Relaxed crystal structures

SrUO4 (R-3m), relaxed in r2SCAN+rVV10:
{"group": "R-3m", "cell": {"a": 3.908, "c": 18.486}, "sites": [["U", "3a", 0, 0, 0], ["Sr", "3b", 0, 0, 0.5], ["O", "6c", 0, 0, 0.1065], ["O", "6c", 0, 0, 0.36]]}

BaUO4 (R-3m), relaxed in r2SCAN+rVV10:
{"group": "R-3m", "cell": {"a": 3.961, "c": 19.609}, "sites": [["U", "3a", 0, 0, 0], ["Ba", "3b", 0, 0, 0.5], ["O", "6c", 0, 0, 0.1002], ["O", "6c", 0, 0, 0.3575]]}

Na2UO4 (Cmmm), relaxed in r2SCAN+rVV10:
{"group": "Cmmm", "cell": {"a": 9.639, "b": 6.574, "c": 3.485}, "sites": [["U", "2a", 0, 0, 0], ["Na", "4f", 0.25, 0.25, 0.5], ["O", "4g", 0.2009, 0, 0], ["O", "4j", 0, 0.197, 0.5]]}

NaUO3F (R3m), relaxed in r2SCAN+rVV10:
{"group": "R3m", "cell": {"a": 4.002, "c": 17.107}, "sites": [["U", "3a", 0, 0, 0], ["Na", "3a", 0, 0, 0.4956], ["O", "3a", 0, 0, 0.1073], ["O", "3a", 0, 0, 0.8928], ["O", "3a", 0, 0, 0.3517], ["F", "3a", 0, 0, 0.6334]]}

PbUO4 (R-3m), relaxed in r2SCAN+rVV10:
{"group": "R-3m", "cell": {"a": 3.903, "c": 18.997}, "sites": [["U", "3a", 0, 0, 0], ["Pb", "3b", 0, 0, 0.5], ["O", "6c", 0, 0, 0.1045], ["O", "6c", 0, 0, 0.3596]]}

NaUO3F (R3m), relaxed in r2SCAN+rVV10:
{"group": "R3m", "cell": {"a": 3.793, "c": 18.168}, "sites": [["U", "3a", 0, 0, 0], ["Na", "3a", 0, 0, 0.4949], ["O", "3a", 0, 0, 0.1036], ["F", "3a", 0, 0, 0.8808], ["O", "3a", 0, 0, 0.3578], ["O", "3a", 0, 0, 0.6322]]}

KUO3F (I4mm), relaxed in r2SCAN+rVV10:
{"group": "I4mm", "cell": {"a": 4.188, "c": 13.585}, "sites": [["U", "2a", 0, 0, 0], ["K", "2a", 0, 0, 0.3254], ["O", "4b", 0, 0.5, 0.9795], ["O", "2a", 0, 0, 0.1367], ["F", "2a", 0, 0, 0.84]]}
